Relaxed surfaces of PtAu2 (P-3m1)

Miller indices refer to the conventional cell with roughly a = 2.9 Å, c = 7.1 Å. A slab's termination, or an adsorbate's site, needn't be the most stable one. Unless it was free, the lattice is the bulk crystal's, which may come from another functional.

A (01-11) slab with Au6 beyond the crystal's formula (14 Au and 4 Pt atoms), relaxed in r2SCAN:
18
Lattice="2.855 0 0 -1.4275 7.5012 0 0 0 25.9058" pbc="T T F"
Au 1.427 2.597 6.966
Au 0 5.088 6.953
Au 0 0.12 7.167
Au 0 3.323 9.393
Au 1.427 5.858 9.415
Pt 1.427 0.89 9.552
Pt 0 1.642 11.824
Au 1.427 4.116 11.753
Au 0 6.645 11.79
Pt 1.427 2.433 14.082
Au 0 4.931 14.116
Au 1.427 7.46 14.153
Pt 0 3.185 16.353
Au 1.427 0.752 16.513
Au 1.427 5.718 16.491
Au 1.427 3.955 18.739
Au 0 1.478 18.94
Au 0 6.488 18.953

A (01-11) slab with Au6 beyond the crystal's formula (22 Au and 8 Pt atoms), relaxed in r2SCAN:
30
Lattice="5.71 0 0 -1.4275 7.5012 0 0 0 23.5715" pbc="T T F"
Au 1.417 2.541 6.965
Au 4.296 2.523 6.971
Au -0.007 5.079 6.969
Au 2.868 5.053 6.969
Au 2.857 0.067 7.146
Pt 0.002 0.082 7.283
Au 0.004 3.312 9.384
Au 2.854 3.294 9.375
Au 1.431 5.834 9.43
Au 4.283 5.825 9.438
Pt 1.422 0.852 9.539
Pt 4.288 0.858 9.536
Pt 0 1.63 11.786
Pt 2.855 1.63 11.786
Au 1.43 4.116 11.754
Au 4.28 4.12 11.751
Au 0.003 6.641 11.82
Au 2.852 6.645 11.817
Pt 1.422 2.402 14.035
Pt 4.288 2.407 14.032
Au 0 4.936 14.133
Au 2.851 4.927 14.142
Au 4.279 7.449 14.187
Au 1.428 7.467 14.196
Pt -0.002 3.178 16.289
Au 2.853 3.192 16.426
Au 1.414 0.737 16.6
Au 4.293 0.718 16.607
Au 1.415 5.708 16.602
Au 4.29 5.682 16.603

A (01-11) slab with Au14 beyond the crystal's formula (26 Au and 6 Pt atoms), relaxed in r2SCAN:
32
Lattice="2.855 0 0 0 15.0024 0 0 0 28.2402" pbc="T T F"
Au 1.427 1.893 7.405
Au 0 3.519 9.202
Au 1.427 10.648 9.225
Au 0 13.018 9.21
Au 1.427 5.912 9.279
Au 0 8.286 9.413
Au 0 0.704 9.501
Au 1.427 14.224 11.631
Au 1.427 4.073 11.68
Au 0 11.627 11.684
Au 0 6.633 11.785
Pt 1.427 9.149 11.781
Pt 0 1.679 12.065
Pt 0 9.928 13.996
Au 1.427 12.481 14.024
Au 0 4.925 14.076
Pt 1.427 2.463 14.244
Au 1.427 7.466 14.164
Au 0 14.912 14.216
Pt 1.427 10.712 16.175
Pt 0 3.242 16.46
Au 1.427 5.758 16.456
Au 1.427 0.764 16.556
Au 0 8.318 16.561
Au 0 13.169 16.609
Au 1.427 11.687 18.74
Au 1.427 4.105 18.827
Au 0 1.743 19.015
Au 0 6.479 18.962
Au 1.427 8.872 19.038
Au 1.427 14.376 19.031
Au 0 10.498 20.835

A (01-11) slab (12 Au and 6 Pt atoms), relaxed in r2SCAN:
18
Lattice="2.855 0 0 -1.4275 7.5012 0 0 0 25.9058" pbc="T T F"
Au 1.424 2.552 6.962
Au -0.005 5.136 6.969
Pt -0.005 0.125 7.314
Au -0.002 3.3 9.365
Au 1.424 5.811 9.442
Pt 1.424 0.859 9.561
Au 1.427 4.09 11.743
Pt -0.002 1.626 11.814
Au -0.002 6.633 11.806
Pt 1.429 2.449 14.092
Au 0.002 4.944 14.1
Au 1.428 7.486 14.163
Pt 0.003 3.216 16.345
Au 1.43 0.775 16.541
Au 1.431 5.765 16.464
Pt 1.433 3.95 18.591
Au 0.004 1.523 18.944
Au 0.005 6.44 18.937
